Relaxed surfaces of CdSnP2 (I-42d)

Miller indices refer to the conventional cell with roughly a = 5.9 Å, c = 11.6 Å. A slab's termination, or an adsorbate's site, needn't be the most stable one. Unless it was free, the lattice is the bulk crystal's, which may come from another functional.

A (110) slab with CO added as an adsorbate (1 C, 4 Cd, 1 O, 8 P and 4 Sn atoms), relaxed in r2SCAN with the first 8 atoms held:
18
Lattice="7.1573 0 0 -2.2388 6.7982 0 0 0 20.7376" pbc="T T F"
P 2.556 5.994 5.591
P -0.013 2.496 5.872
Cd 2.267 3.617 6.388
Sn 6.875 0.07 6.461
Cd 1.521 6.725 7.866
Sn -1.04 3.33 8.013
P 3.732 2.497 8.135
P -0.926 5.866 8.098
P 0.199 2.508 10.1
Cd 4.841 6.753 10.115
P 2.462 5.883 10.176
Sn 2.615 3.351 10.274
Cd 5.724 3.29 11.84
P -0.717 5.842 12.109
P 3.477 2.478 12.469
Sn 1.856 6.722 12.591
C -1.491 6.3 13.515
O -1.986 6.632 14.504

A (110) slab with CO added as an adsorbate (1 C, 4 Cd, 1 O, 8 P and 4 Sn atoms), relaxed in r2SCAN with the first 8 atoms held:
18
Lattice="7.1573 0 0 -2.2388 6.7982 0 0 0 20.7376" pbc="T T F"
P 2.556 5.994 5.591
P -0.013 2.496 5.872
Cd 2.267 3.617 6.388
Sn 6.875 0.07 6.461
Cd 1.521 6.725 7.866
Sn -1.04 3.33 8.013
P 3.732 2.497 8.135
P -0.926 5.866 8.098
P 0.151 2.49 10.09
P 2.643 5.861 10.149
Sn 2.536 3.324 10.222
Cd -2.063 6.715 10.363
Sn 3.274 0.05 11.781
Cd 5.904 3.509 11.957
P 3.541 2.476 12.367
P -1.042 5.961 12.637
C -0.027 2.455 14.01
O 0.339 2.307 15.063

A (110) slab (4 Cd, 8 P and 4 Sn atoms), relaxed in r2SCAN with the first 8 atoms held:
16
Lattice="7.1573 0 0 -2.2388 6.7982 0 0 0 20.7376" pbc="T T F"
P 2.556 5.994 5.591
P -0.013 2.496 5.872
Cd 2.267 3.617 6.388
Sn 6.875 0.07 6.461
Cd 1.521 6.725 7.866
Sn -1.04 3.33 8.013
P 3.732 2.497 8.135
P -0.926 5.866 8.098
P 0.154 2.5 10.103
P 2.651 5.868 10.143
Sn 2.54 3.332 10.225
Cd -2.057 6.729 10.369
Sn 3.292 0.067 11.779
Cd 5.844 3.611 11.853
P 3.562 2.493 12.367
P -1.029 5.99 12.646
